Relaxed structures from a DFT study of an adlayer of N(CH3)3 on Al-terminated θ-CuAl2(001)

They can include metastable forms and reference structures, such as a clean host or a free molecule. Learned potentials proposed many of the starting structures, and made any amorphous part.

A slab (Al64C9Cu24H27N3), relaxed in rev-vdW-DF2 with the first 48 atoms held:
127
Lattice="12.0884 0 0 0 12.0884 0 0 0 25" pbc="T T F"
Al 3.979 0.957 6
Al 10.023 0.957 6
Al 0.957 2.065 6
Al 7.001 2.065 6
Al 5.088 3.979 6
Al 11.132 3.979 6
Al 2.065 5.088 6
Al 8.11 5.088 6
Al 3.979 7.001 6
Al 10.023 7.001 6
Al 0.957 8.11 6
Al 7.001 8.11 6
Al 5.088 10.023 6
Al 11.132 10.023 6
Al 2.065 11.132 6
Al 8.11 11.132 6
Cu 0 0 7.218
Cu 6.044 0 7.218
Cu 3.022 3.022 7.218
Cu 9.066 3.022 7.218
Cu 0 6.044 7.218
Cu 6.044 6.044 7.218
Cu 3.022 9.066 7.218
Cu 9.066 9.066 7.218
Al 2.065 0.957 8.435
Al 8.11 0.957 8.435
Al 5.088 2.065 8.435
Al 11.132 2.065 8.435
Al 0.957 3.979 8.435
Al 7.001 3.979 8.435
Al 3.979 5.088 8.435
Al 10.023 5.088 8.435
Al 2.065 7.001 8.435
Al 8.11 7.001 8.435
Al 5.088 8.11 8.435
Al 11.132 8.11 8.435
Al 0.957 10.023 8.435
Al 7.001 10.023 8.435
Al 3.979 11.132 8.435
Al 10.023 11.132 8.435
Cu 0 0 9.653
Cu 6.044 0 9.653
Cu 3.022 3.022 9.653
Cu 9.066 3.022 9.653
Cu 0 6.044 9.653
Cu 6.044 6.044 9.653
Cu 3.022 9.066 9.653
Cu 9.066 9.066 9.653
Al 10.024 0.937 10.808
Al 3.992 0.967 10.841
Al 0.957 2.076 10.808
Al 6.992 2.096 10.789
Al 5.112 3.988 10.791
Al 11.155 3.957 10.799
Al 2.094 5.126 10.801
Al 8.096 5.079 10.821
Al 10.009 6.985 10.812
Al 0.973 8.128 10.788
Al 6.993 8.138 10.777
Al 5.116 10.025 10.78
Al 11.173 10.004 10.766
Al 2.077 11.134 10.831
Al 8.114 11.124 10.819
Al 3.991 7.032 10.87
Cu 9.058 3.042 12.143
Cu 3.05 3.052 12.115
Cu 0.016 6.056 12.107
Cu 9.075 9.074 12.132
Cu 0.054 12.073 12.133
Cu 6.088 0.019 12.156
Cu 6.044 6.056 12.158
Cu 3.036 9.099 12.158
Al 8.222 0.91 13.007
Al 5.272 2.278 13.023
Al 10.032 5.131 13.039
Al 8.167 6.97 13.009
Al 5.298 8.333 13.023
Al 11.295 8.254 12.978
Al 10.083 11.129 13.047
Al 3.973 11.213 13.025
Al 2.13 0.976 13.073
Al 11.164 2.08 13.101
Al 0.936 3.954 13.085
Al 3.906 5.169 13.065
Al 2.052 7.037 13.139
Al 7.17 4.148 13.397
Al 1.067 10.123 13.379
Al 7.212 10.197 13.393
N 1.157 10.285 15.65
H 1.285 0.307 15.717
H 6.602 2.25 15.737
H 5.193 4.211 15.743
N 7.306 4.239 15.662
H 5.923 5.838 15.737
H 6.952 8.193 15.708
H 8.692 8.603 15.736
N 7.38 10.257 15.675
H 11.716 11.749 15.676
H 8.381 2.432 15.805
H 8.374 6.055 15.85
H 2.947 9.168 15.758
H 5.308 9.919 15.763
H 3.151 10.947 15.751
H 5.787 11.64 15.812
H 8.166 0.116 15.9
H 9.38 4.591 15.889
H 0.703 8.232 15.912
H 11.378 9.313 15.868
H 9.378 10.91 15.882
C 6.027 4.816 16.128
C 7.701 8.886 16.121
C 2.541 10.118 16.136
C 0.633 11.594 16.093
C 7.425 2.85 16.152
C 8.425 5.024 16.22
C 0.322 9.213 16.232
C 6.04 10.63 16.169
C 8.377 11.184 16.242
H 5.992 4.831 17.234
H 7.696 8.828 17.227
H 2.563 10.121 17.244
H 0.594 11.638 17.198
H 7.389 2.828 17.258
H 8.38 5.015 17.327
H 0.341 9.28 17.336
H 6.014 10.605 17.276
H 8.352 11.142 17.349

A slab (Al64C9Cu24H27N3), relaxed in rev-vdW-DF2 with the first 48 atoms held:
127
Lattice="12.0884 0 0 0 12.0884 0 0 0 25" pbc="T T F"
Al 3.979 0.957 6
Al 10.023 0.957 6
Al 0.957 2.065 6
Al 7.001 2.065 6
Al 5.088 3.979 6
Al 11.132 3.979 6
Al 2.065 5.088 6
Al 8.11 5.088 6
Al 3.979 7.001 6
Al 10.023 7.001 6
Al 0.957 8.11 6
Al 7.001 8.11 6
Al 5.088 10.023 6
Al 11.132 10.023 6
Al 2.065 11.132 6
Al 8.11 11.132 6
Cu 0 0 7.218
Cu 6.044 0 7.218
Cu 3.022 3.022 7.218
Cu 9.066 3.022 7.218
Cu 0 6.044 7.218
Cu 6.044 6.044 7.218
Cu 3.022 9.066 7.218
Cu 9.066 9.066 7.218
Al 2.065 0.957 8.435
Al 8.11 0.957 8.435
Al 5.088 2.065 8.435
Al 11.132 2.065 8.435
Al 0.957 3.979 8.435
Al 7.001 3.979 8.435
Al 3.979 5.088 8.435
Al 10.023 5.088 8.435
Al 2.065 7.001 8.435
Al 8.11 7.001 8.435
Al 5.088 8.11 8.435
Al 11.132 8.11 8.435
Al 0.957 10.023 8.435
Al 7.001 10.023 8.435
Al 3.979 11.132 8.435
Al 10.023 11.132 8.435
Cu 0 0 9.653
Cu 6.044 0 9.653
Cu 3.022 3.022 9.653
Cu 9.066 3.022 9.653
Cu 0 6.044 9.653
Cu 6.044 6.044 9.653
Cu 3.022 9.066 9.653
Cu 9.066 9.066 9.653
Al 3.966 0.947 10.815
Al 10.011 0.946 10.811
Al 0.948 2.081 10.806
Al 6.989 2.1 10.776
Al 5.107 3.994 10.792
Al 11.149 3.968 10.805
Al 2.103 5.124 10.807
Al 8.097 5.082 10.839
Al 10.014 6.989 10.817
Al 0.974 8.128 10.793
Al 6.998 8.135 10.778
Al 5.115 10.018 10.775
Al 11.169 10.009 10.774
Al 2.06 11.119 10.838
Al 8.11 11.133 10.819
Al 4.003 7.023 10.884
Cu 6.071 0.006 12.135
Cu 3.038 3.045 12.107
Cu 9.055 3.059 12.137
Cu 0.025 6.061 12.108
Cu 9.075 9.092 12.136
Cu 0.038 12.075 12.137
Cu 6.063 6.058 12.167
Cu 3.037 9.082 12.166
Al 8.156 0.971 13.04
Al 5.231 2.224 12.98
Al 8.186 6.982 13.021
Al 5.324 8.349 13.025
Al 11.292 8.255 12.981
Al 3.959 11.208 13.015
Al 10.033 11.184 13.027
Al 2.118 0.973 13.071
Al 11.168 2.1 13.085
Al 0.945 3.965 13.093
Al 3.969 5.111 13.122
Al 10.039 5.142 13.065
Al 2.098 6.984 13.119
Al 7.099 4.077 13.377
Al 1.06 10.12 13.377
Al 7.222 10.238 13.405
N 7.269 4.151 15.649
H 1.236 0.307 15.719
H 8.797 2.687 15.667
H 9.372 4.372 15.718
H 5.273 10.098 15.74
N 1.14 10.283 15.65
N 7.355 10.367 15.682
H 11.678 11.723 15.667
H 6.074 5.891 15.764
H 7.842 6.17 15.756
H 6.842 8.329 15.755
H 8.598 8.661 15.795
H 2.949 9.196 15.765
H 3.121 10.978 15.761
H 5.805 11.803 15.754
H 8.198 0.206 15.893
H 6.386 2.24 15.857
H 5.239 3.6 15.908
H 0.715 8.223 15.905
H 11.375 9.283 15.862
H 9.37 10.962 15.904
C 8.6 3.683 16.09
C 7.041 5.524 16.14
C 2.524 10.138 16.142
C 6.02 10.796 16.142
C 0.595 11.584 16.091
C 6.236 3.264 16.225
C 7.616 8.995 16.162
C 0.32 9.197 16.227
C 8.373 11.27 16.249
H 8.645 3.64 17.195
H 7.044 5.543 17.248
H 2.543 10.14 17.25
H 5.973 10.8 17.248
H 0.547 11.626 17.196
H 6.302 3.281 17.33
H 7.597 8.962 17.268
H 0.336 9.26 17.332
H 8.334 11.242 17.355

A slab (Al64C9Cu24H27N3), relaxed in rev-vdW-DF2 with the first 48 atoms held:
127
Lattice="12.0884 0 0 0 12.0884 0 0 0 25" pbc="T T F"
Al 3.979 0.957 6
Al 10.023 0.957 6
Al 0.957 2.065 6
Al 7.001 2.065 6
Al 5.088 3.979 6
Al 11.132 3.979 6
Al 2.065 5.088 6
Al 8.11 5.088 6
Al 3.979 7.001 6
Al 10.023 7.001 6
Al 0.957 8.11 6
Al 7.001 8.11 6
Al 5.088 10.023 6
Al 11.132 10.023 6
Al 2.065 11.132 6
Al 8.11 11.132 6
Cu 0 0 7.218
Cu 6.044 0 7.218
Cu 3.022 3.022 7.218
Cu 9.066 3.022 7.218
Cu 0 6.044 7.218
Cu 6.044 6.044 7.218
Cu 3.022 9.066 7.218
Cu 9.066 9.066 7.218
Al 2.065 0.957 8.435
Al 8.11 0.957 8.435
Al 5.088 2.065 8.435
Al 11.132 2.065 8.435
Al 0.957 3.979 8.435
Al 7.001 3.979 8.435
Al 3.979 5.088 8.435
Al 10.023 5.088 8.435
Al 2.065 7.001 8.435
Al 8.11 7.001 8.435
Al 5.088 8.11 8.435
Al 11.132 8.11 8.435
Al 0.957 10.023 8.435
Al 7.001 10.023 8.435
Al 3.979 11.132 8.435
Al 10.023 11.132 8.435
Cu 0 0 9.653
Cu 6.044 0 9.653
Cu 3.022 3.022 9.653
Cu 9.066 3.022 9.653
Cu 0 6.044 9.653
Cu 6.044 6.044 9.653
Cu 3.022 9.066 9.653
Cu 9.066 9.066 9.653
Al 3.978 0.95 10.813
Al 9.994 0.928 10.8
Al 0.939 2.079 10.801
Al 6.977 2.058 10.784
Al 5.102 3.943 10.781
Al 11.144 3.962 10.802
Al 2.073 5.095 10.806
Al 8.101 5.082 10.839
Al 3.984 7.005 10.822
Al 10.016 7 10.815
Al 0.921 8.124 10.78
Al 6.972 8.111 10.783
Al 5.091 9.992 10.779
Al 11.124 9.998 10.787
Al 2.06 11.122 10.836
Al 8.091 11.114 10.854
Cu 3.035 2.984 12.138
Cu 9.045 3.003 12.115
Cu 12.053 6.058 12.137
Cu 6.029 12.08 12.145
Cu 12.068 12.066 12.115
Cu 6.02 6.023 12.155
Cu 3.005 9.042 12.151
Cu 9.056 9.051 12.15
Al 2.056 0.899 13.039
Al 6.813 3.757 13.021
Al 3.915 5.087 13.017
Al 9.972 5.077 13.046
Al 2.068 6.94 13.018
Al 8.127 6.938 13.02
Al 0.743 9.837 13.02
Al 6.809 9.838 13.019
Al 3.921 11.147 13.014
Al 8.132 0.919 13.076
Al 11.168 2.102 13.076
Al 0.95 3.973 13.12
Al 9.98 11.159 13.076
Al 4.913 1.879 13.399
Al 10.953 7.939 13.397
Al 4.93 7.95 13.375
H 6.135 0.143 15.729
N 4.775 1.764 15.67
N 10.859 7.804 15.671
N 4.831 7.862 15.667
H 0.781 8.441 15.742
H 6.878 8.364 15.729
H 5.077 9.954 15.711
H 6.887 1.76 15.759
H 3.73 3.588 15.827
H 5.513 3.738 15.765
H 6.528 6.613 15.794
H 0.542 6.668 15.806
H 9.308 9.242 15.754
H 3.38 9.396 15.752
H 10.96 9.915 15.751
H 3.676 12.052 15.843
H 2.694 1.444 15.89
H 10.433 5.744 15.902
H 4.247 5.85 15.889
H 9.006 6.801 15.859
H 2.909 7.013 15.874
C 6.043 1.161 16.134
C 6.203 7.603 16.147
C 10.328 9.102 16.14
C 4.395 9.196 16.125
C 3.641 0.993 16.22
C 4.678 3.149 16.172
C 10.035 6.714 16.231
C 3.931 6.842 16.233
C 0.155 7.636 16.157
H 6.074 1.132 17.239
H 10.32 9.137 17.246
H 4.407 9.248 17.232
H 3.685 0.994 17.327
H 4.712 3.161 17.279
H 10.044 6.762 17.337
H 3.954 6.88 17.34
H 6.238 7.636 17.253
H 0.182 7.67 17.263

A slab (Al64C12Cu24H36N4), relaxed in rev-vdW-DF2 with the first 48 atoms held:
140
Lattice="12.0884 0 0 0 12.0884 0 0 0 25" pbc="T T F"
Al 3.979 0.957 6
Al 10.023 0.957 6
Al 0.957 2.065 6
Al 7.001 2.065 6
Al 5.088 3.979 6
Al 11.132 3.979 6
Al 2.065 5.088 6
Al 8.11 5.088 6
Al 3.979 7.001 6
Al 10.023 7.001 6
Al 0.957 8.11 6
Al 7.001 8.11 6
Al 5.088 10.023 6
Al 11.132 10.023 6
Al 2.065 11.132 6
Al 8.11 11.132 6
Cu 0 0 7.218
Cu 6.044 0 7.218
Cu 3.022 3.022 7.218
Cu 9.066 3.022 7.218
Cu 0 6.044 7.218
Cu 6.044 6.044 7.218
Cu 3.022 9.066 7.218
Cu 9.066 9.066 7.218
Al 2.065 0.957 8.435
Al 8.11 0.957 8.435
Al 5.088 2.065 8.435
Al 11.132 2.065 8.435
Al 0.957 3.979 8.435
Al 7.001 3.979 8.435
Al 3.979 5.088 8.435
Al 10.023 5.088 8.435
Al 2.065 7.001 8.435
Al 8.11 7.001 8.435
Al 5.088 8.11 8.435
Al 11.132 8.11 8.435
Al 0.957 10.023 8.435
Al 7.001 10.023 8.435
Al 3.979 11.132 8.435
Al 10.023 11.132 8.435
Cu 0 0 9.653
Cu 6.044 0 9.653
Cu 3.022 3.022 9.653
Cu 9.066 3.022 9.653
Cu 0 6.044 9.653
Cu 6.044 6.044 9.653
Cu 3.022 9.066 9.653
Cu 9.066 9.066 9.653
Al 3.94 0.93 10.771
Al 9.984 0.929 10.77
Al 0.96 2.039 10.825
Al 7.004 2.039 10.825
Al 5.11 3.948 10.789
Al 11.154 3.948 10.789
Al 2.099 5.119 10.785
Al 8.143 5.119 10.784
Al 3.991 7.025 10.819
Al 10.035 7.025 10.819
Al 0.918 8.142 10.771
Al 6.962 8.143 10.772
Al 5.062 10.027 10.829
Al 11.106 10.026 10.827
Al 2.035 11.129 10.825
Al 8.079 11.129 10.825
Cu 2.992 3 12.128
Cu 9.036 3 12.127
Cu 6.026 6.081 12.129
Cu 12.07 6.079 12.13
Cu 3.012 9.082 12.157
Cu 9.057 9.08 12.156
Cu 6.036 12.078 12.161
Cu 12.08 12.077 12.16
Al 5.094 2.105 13.034
Al 11.135 2.103 13.034
Al 0.9 3.976 13.015
Al 6.945 3.978 13.014
Al 2.108 6.944 12.996
Al 8.152 6.943 12.996
Al 0.756 9.837 13.019
Al 6.804 9.841 13.021
Al 3.769 11.321 12.999
Al 9.816 11.317 12.998
Al 3.962 5.07 13.056
Al 10.006 5.069 13.056
Al 1.917 1.118 13.379
Al 7.968 1.114 13.377
Al 4.925 7.959 13.373
Al 10.967 7.955 13.375
H 12.031 0.318 15.695
H 5.967 0.381 15.696
N 1.819 1.282 15.684
N 7.873 1.283 15.685
N 4.82 7.842 15.675
N 10.861 7.838 15.678
H 0.802 8.403 15.725
H 6.852 8.395 15.721
H 3.322 9.33 15.729
H 9.357 9.318 15.729
H 4.995 9.943 15.668
H 11.027 9.938 15.672
H 1.347 11.314 15.723
H 7.335 11.332 15.731
H 3.577 0.129 15.823
H 9.594 0.075 15.829
H 0.285 2.732 15.819
H 6.387 2.782 15.816
H 0.504 6.644 15.827
H 6.543 6.638 15.824
H 9.901 1.831 15.882
H 3.828 1.894 15.878
H 1.942 3.382 15.861
H 8.064 3.379 15.851
H 4.303 5.81 15.933
H 10.356 5.802 15.934
H 2.926 6.928 15.87
H 8.973 6.912 15.871
C 0.947 0.173 16.117
C 6.965 0.205 16.12
C 4.343 9.171 16.106
C 10.378 9.164 16.109
C 9.223 1.033 16.221
C 3.177 1.074 16.218
C 1.298 2.559 16.207
C 7.395 2.579 16.203
C 3.948 6.802 16.249
C 0.151 7.631 16.162
C 6.196 7.627 16.159
C 9.995 6.792 16.251
H 0.893 0.127 17.223
H 6.907 0.165 17.226
H 4.356 9.25 17.211
H 10.388 9.242 17.214
H 3.157 1.048 17.325
H 9.2 1.01 17.329
H 1.284 2.542 17.316
H 7.382 2.568 17.311
H 0.187 7.686 17.268
H 6.233 7.682 17.265
H 3.953 6.864 17.356
H 9.999 6.853 17.358

A slab (Al64C12Cu24H36N4), relaxed in rev-vdW-DF2 with the first 48 atoms held:
140
Lattice="12.0884 0 0 0 12.0884 0 0 0 25" pbc="T T F"
Al 3.979 0.957 6
Al 10.023 0.957 6
Al 0.957 2.065 6
Al 7.001 2.065 6
Al 5.088 3.979 6
Al 11.132 3.979 6
Al 2.065 5.088 6
Al 8.11 5.088 6
Al 3.979 7.001 6
Al 10.023 7.001 6
Al 0.957 8.11 6
Al 7.001 8.11 6
Al 5.088 10.023 6
Al 11.132 10.023 6
Al 2.065 11.132 6
Al 8.11 11.132 6
Cu 0 0 7.218
Cu 6.044 0 7.218
Cu 3.022 3.022 7.218
Cu 9.066 3.022 7.218
Cu 0 6.044 7.218
Cu 6.044 6.044 7.218
Cu 3.022 9.066 7.218
Cu 9.066 9.066 7.218
Al 2.065 0.957 8.435
Al 8.11 0.957 8.435
Al 5.088 2.065 8.435
Al 11.132 2.065 8.435
Al 0.957 3.979 8.435
Al 7.001 3.979 8.435
Al 3.979 5.088 8.435
Al 10.023 5.088 8.435
Al 2.065 7.001 8.435
Al 8.11 7.001 8.435
Al 5.088 8.11 8.435
Al 11.132 8.11 8.435
Al 0.957 10.023 8.435
Al 7.001 10.023 8.435
Al 3.979 11.132 8.435
Al 10.023 11.132 8.435
Cu 0 0 9.653
Cu 6.044 0 9.653
Cu 3.022 3.022 9.653
Cu 9.066 3.022 9.653
Cu 0 6.044 9.653
Cu 6.044 6.044 9.653
Cu 3.022 9.066 9.653
Cu 9.066 9.066 9.653
Al 3.938 0.927 10.768
Al 9.982 0.926 10.768
Al 0.963 2.041 10.821
Al 7.007 2.041 10.821
Al 5.114 3.95 10.788
Al 11.159 3.949 10.787
Al 2.097 5.117 10.785
Al 8.142 5.117 10.784
Al 3.988 7.025 10.819
Al 10.033 7.025 10.819
Al 0.915 8.142 10.768
Al 6.959 8.142 10.768
Al 5.057 10.028 10.828
Al 11.101 10.027 10.827
Al 2.033 11.128 10.827
Al 8.077 11.128 10.826
Cu 2.998 2.996 12.128
Cu 9.042 2.996 12.127
Cu 6.024 6.077 12.128
Cu 12.068 6.077 12.128
Cu 3.008 9.083 12.16
Cu 9.053 9.081 12.159
Cu 6.032 12.074 12.162
Cu 12.076 12.074 12.162
Al 5.11 2.112 13.015
Al 11.153 2.113 13.015
Al 0.918 3.987 13.031
Al 6.962 3.988 13.029
Al 2.102 6.945 12.999
Al 8.147 6.943 12.997
Al 0.743 9.829 13.013
Al 6.789 9.829 13.013
Al 3.762 11.326 13.005
Al 9.806 11.324 13.004
Al 3.957 5.071 13.051
Al 10.002 5.069 13.05
Al 1.903 1.125 13.381
Al 7.95 1.124 13.379
Al 4.915 7.946 13.378
Al 10.96 7.945 13.379
H 0.089 0.058 15.72
H 6.11 0.101 15.712
N 1.814 1.271 15.683
N 7.862 1.273 15.682
N 4.822 7.821 15.676
N 10.856 7.823 15.679
H 6.848 8.399 15.72
H 0.778 8.457 15.735
H 3.306 9.289 15.738
H 9.302 9.251 15.724
H 4.97 9.923 15.676
H 10.949 9.928 15.676
H 1.633 11.258 15.695
H 7.631 11.264 15.696
H 9.749 0.338 15.773
H 3.721 0.381 15.769
H 3.717 2.164 15.849
H 6.175 2.535 15.848
H 6.56 6.638 15.815
H 0.537 6.689 15.833
H 9.785 2.12 15.853
H 0.098 2.495 15.851
H 1.647 3.364 15.905
H 7.742 3.37 15.898
H 4.329 5.782 15.926
H 10.422 5.771 15.929
H 9 6.831 15.865
H 2.939 6.883 15.871
C 1.115 0.046 16.115
C 7.133 0.065 16.113
C 4.33 9.142 16.113
C 10.325 9.131 16.109
C 9.245 1.223 16.19
C 3.199 1.254 16.188
C 1.126 2.453 16.235
C 7.202 2.472 16.231
C 10.026 6.746 16.247
C 3.964 6.768 16.247
C 6.202 7.621 16.155
C 0.15 7.663 16.168
H 4.342 9.217 17.218
H 10.327 9.209 17.214
H 1.095 12.065 17.221
H 7.107 12.086 17.218
H 3.208 1.209 17.295
H 9.25 1.178 17.297
H 1.118 2.41 17.343
H 7.194 2.433 17.339
H 0.18 7.717 17.274
H 6.24 7.671 17.261
H 3.971 6.826 17.355
H 10.025 6.806 17.355

A slab (Al64C12Cu24H36N4), relaxed in rev-vdW-DF2 with the first 48 atoms held:
140
Lattice="12.0884 0 0 0 12.0884 0 0 0 25" pbc="T T F"
Al 3.979 0.957 6
Al 10.023 0.957 6
Al 0.957 2.065 6
Al 7.001 2.065 6
Al 5.088 3.979 6
Al 11.132 3.979 6
Al 2.065 5.088 6
Al 8.11 5.088 6
Al 3.979 7.001 6
Al 10.023 7.001 6
Al 0.957 8.11 6
Al 7.001 8.11 6
Al 5.088 10.023 6
Al 11.132 10.023 6
Al 2.065 11.132 6
Al 8.11 11.132 6
Cu 0 0 7.218
Cu 6.044 0 7.218
Cu 3.022 3.022 7.218
Cu 9.066 3.022 7.218
Cu 0 6.044 7.218
Cu 6.044 6.044 7.218
Cu 3.022 9.066 7.218
Cu 9.066 9.066 7.218
Al 2.065 0.957 8.435
Al 8.11 0.957 8.435
Al 5.088 2.065 8.435
Al 11.132 2.065 8.435
Al 0.957 3.979 8.435
Al 7.001 3.979 8.435
Al 3.979 5.088 8.435
Al 10.023 5.088 8.435
Al 2.065 7.001 8.435
Al 8.11 7.001 8.435
Al 5.088 8.11 8.435
Al 11.132 8.11 8.435
Al 0.957 10.023 8.435
Al 7.001 10.023 8.435
Al 3.979 11.132 8.435
Al 10.023 11.132 8.435
Cu 0 0 9.653
Cu 6.044 0 9.653
Cu 3.022 3.022 9.653
Cu 9.066 3.022 9.653
Cu 0 6.044 9.653
Cu 6.044 6.044 9.653
Cu 3.022 9.066 9.653
Cu 9.066 9.066 9.653
Al 3.936 0.924 10.759
Al 9.979 0.927 10.763
Al 0.962 2.043 10.833
Al 7 2.034 10.82
Al 5.108 3.934 10.784
Al 11.161 3.958 10.79
Al 2.082 5.108 10.794
Al 8.138 5.114 10.794
Al 3.983 7.015 10.817
Al 10.033 7.027 10.822
Al 0.916 8.149 10.781
Al 6.969 8.13 10.773
Al 5.071 10.011 10.808
Al 11.104 10.034 10.848
Al 2.03 11.125 10.834
Al 8.082 11.123 10.819
Cu 2.982 2.988 12.122
Cu 9.026 2.997 12.131
Cu 6.026 6.058 12.131
Cu 12.066 6.082 12.127
Cu 6.047 12.06 12.141
Cu 12.068 0.001 12.171
Cu 3.019 9.073 12.156
Cu 9.061 9.085 12.166
Al 11.155 2.145 12.993
Al 6.907 3.935 13.008
Al 3.937 5.07 13.023
Al 8.152 6.941 13.003
Al 2.094 6.951 13.01
Al 6.789 9.82 13.01
Al 0.78 9.872 13.049
Al 3.818 11.294 12.983
Al 9.781 11.354 13.009
Al 5.047 2.043 13.053
Al 0.927 4.008 13.085
Al 10.005 5.07 13.057
Al 1.95 1.059 13.365
Al 7.904 1.142 13.398
Al 4.926 7.926 13.377
Al 10.994 7.973 13.371
H 6.01 0.103 15.703
H 12.008 0.343 15.745
N 1.832 1.219 15.668
N 7.762 1.278 15.69
H 3.548 2.449 15.721
H 1.997 3.325 15.723
N 4.852 7.756 15.673
N 10.896 7.849 15.678
H 0.816 8.486 15.737
H 6.835 8.469 15.725
H 3.239 9.113 15.741
H 9.34 9.275 15.72
H 4.856 9.863 15.7
H 10.988 9.956 15.685
H 7.534 11.267 15.695
H 9.649 0.351 15.794
H 12.025 2.13 15.751
H 0.579 6.717 15.839
H 6.665 6.693 15.811
H 3.552 0.016 15.889
H 9.676 2.134 15.885
H 6.066 2.53 15.853
H 7.63 3.375 15.909
H 4.507 5.684 15.892
H 10.467 5.796 15.927
H 3.039 6.684 15.859
H 9.043 6.854 15.861
H 2.008 11.216 15.877
C 7.031 0.067 16.111
C 0.436 1.23 16.139
C 2.522 2.443 16.119
C 4.267 9.034 16.122
C 10.362 9.155 16.11
C 2.509 0.039 16.235
C 9.14 1.231 16.212
C 7.093 2.473 16.239
C 4.071 6.636 16.23
C 10.067 6.77 16.244
C 6.241 7.648 16.154
C 0.189 7.691 16.17
H 0.398 1.227 17.247
H 2.548 2.487 17.226
H 4.268 9.096 17.229
H 10.358 9.228 17.215
H 6.997 12.085 17.216
H 2.476 0.076 17.342
H 9.134 1.18 17.318
H 7.083 2.43 17.346
H 4.08 6.676 17.338
H 0.216 7.748 17.276
H 6.274 7.695 17.261
H 10.065 6.829 17.351

A slab (Al64C12Cu24H36N4), relaxed in rev-vdW-DF2 with the first 48 atoms held:
140
Lattice="12.0884 0 0 0 12.0884 0 0 0 25" pbc="T T F"
Al 3.979 0.957 6
Al 10.023 0.957 6
Al 0.957 2.065 6
Al 7.001 2.065 6
Al 5.088 3.979 6
Al 11.132 3.979 6
Al 2.065 5.088 6
Al 8.11 5.088 6
Al 3.979 7.001 6
Al 10.023 7.001 6
Al 0.957 8.11 6
Al 7.001 8.11 6
Al 5.088 10.023 6
Al 11.132 10.023 6
Al 2.065 11.132 6
Al 8.11 11.132 6
Cu 0 0 7.218
Cu 6.044 0 7.218
Cu 3.022 3.022 7.218
Cu 9.066 3.022 7.218
Cu 0 6.044 7.218
Cu 6.044 6.044 7.218
Cu 3.022 9.066 7.218
Cu 9.066 9.066 7.218
Al 2.065 0.957 8.435
Al 8.11 0.957 8.435
Al 5.088 2.065 8.435
Al 11.132 2.065 8.435
Al 0.957 3.979 8.435
Al 7.001 3.979 8.435
Al 3.979 5.088 8.435
Al 10.023 5.088 8.435
Al 2.065 7.001 8.435
Al 8.11 7.001 8.435
Al 5.088 8.11 8.435
Al 11.132 8.11 8.435
Al 0.957 10.023 8.435
Al 7.001 10.023 8.435
Al 3.979 11.132 8.435
Al 10.023 11.132 8.435
Cu 0 0 9.653
Cu 6.044 0 9.653
Cu 3.022 3.022 9.653
Cu 9.066 3.022 9.653
Cu 0 6.044 9.653
Cu 6.044 6.044 9.653
Cu 3.022 9.066 9.653
Cu 9.066 9.066 9.653
Al 3.939 0.929 10.77
Al 9.984 0.929 10.77
Al 0.961 2.04 10.823
Al 7.006 2.04 10.823
Al 5.112 3.949 10.789
Al 11.155 3.95 10.789
Al 2.099 5.12 10.784
Al 8.143 5.118 10.786
Al 3.991 7.025 10.82
Al 10.034 7.025 10.82
Al 0.917 8.143 10.771
Al 6.962 8.142 10.771
Al 5.06 10.026 10.826
Al 11.104 10.027 10.83
Al 2.034 11.129 10.824
Al 8.078 11.129 10.825
Cu 2.994 2.999 12.127
Cu 9.039 2.998 12.128
Cu 6.027 6.079 12.13
Cu 12.07 6.081 12.129
Cu 3.013 9.081 12.156
Cu 9.055 9.082 12.159
Cu 6.034 12.076 12.161
Cu 12.079 12.077 12.162
Al 5.1 2.108 13.025
Al 11.144 2.108 13.028
Al 0.907 3.982 13.018
Al 6.953 3.982 13.023
Al 2.107 6.944 12.997
Al 8.152 6.943 12.999
Al 0.758 9.838 13.018
Al 6.794 9.834 13.015
Al 3.767 11.32 13
Al 9.81 11.324 13.001
Al 3.962 5.07 13.054
Al 10.008 5.069 13.06
Al 1.917 1.121 13.38
Al 7.955 1.121 13.381
Al 4.92 7.951 13.378
Al 10.968 7.958 13.375
H 6.045 0.2 15.703
H 12.07 0.283 15.714
N 1.834 1.289 15.684
N 7.862 1.272 15.685
N 4.814 7.835 15.679
N 10.869 7.849 15.676
H 0.818 8.386 15.715
H 6.829 8.451 15.729
H 3.272 9.277 15.722
H 9.384 9.348 15.732
H 4.926 9.939 15.671
H 11.061 9.948 15.665
H 1.412 11.311 15.728
H 7.512 11.279 15.709
H 3.623 0.181 15.806
H 9.687 0.225 15.799
H 6.25 2.631 15.835
H 0.269 2.704 15.829
H 0.496 6.631 15.822
H 6.573 6.685 15.837
H 3.829 1.953 15.862
H 9.833 2.002 15.87
H 1.91 3.392 15.862
H 7.865 3.373 15.886
H 4.362 5.787 15.936
H 10.335 5.822 15.938
H 2.95 6.86 15.869
H 8.968 6.953 15.876
C 7.061 0.11 16.115
C 0.993 0.16 16.126
C 4.295 9.149 16.106
C 10.405 9.183 16.107
C 3.202 1.116 16.206
C 9.235 1.141 16.206
C 7.27 2.511 16.223
C 1.288 2.554 16.212
C 0.157 7.624 16.156
C 6.195 7.665 16.167
C 3.975 6.767 16.251
C 9.99 6.817 16.253
H 0.951 0.113 17.232
H 7.019 0.051 17.221
H 4.298 9.228 17.211
H 10.421 9.262 17.212
H 3.193 1.087 17.313
H 9.226 1.103 17.314
H 1.28 2.536 17.32
H 7.256 2.48 17.331
H 0.198 7.682 17.261
H 6.227 7.725 17.273
H 3.975 6.83 17.358
H 9.997 6.882 17.36
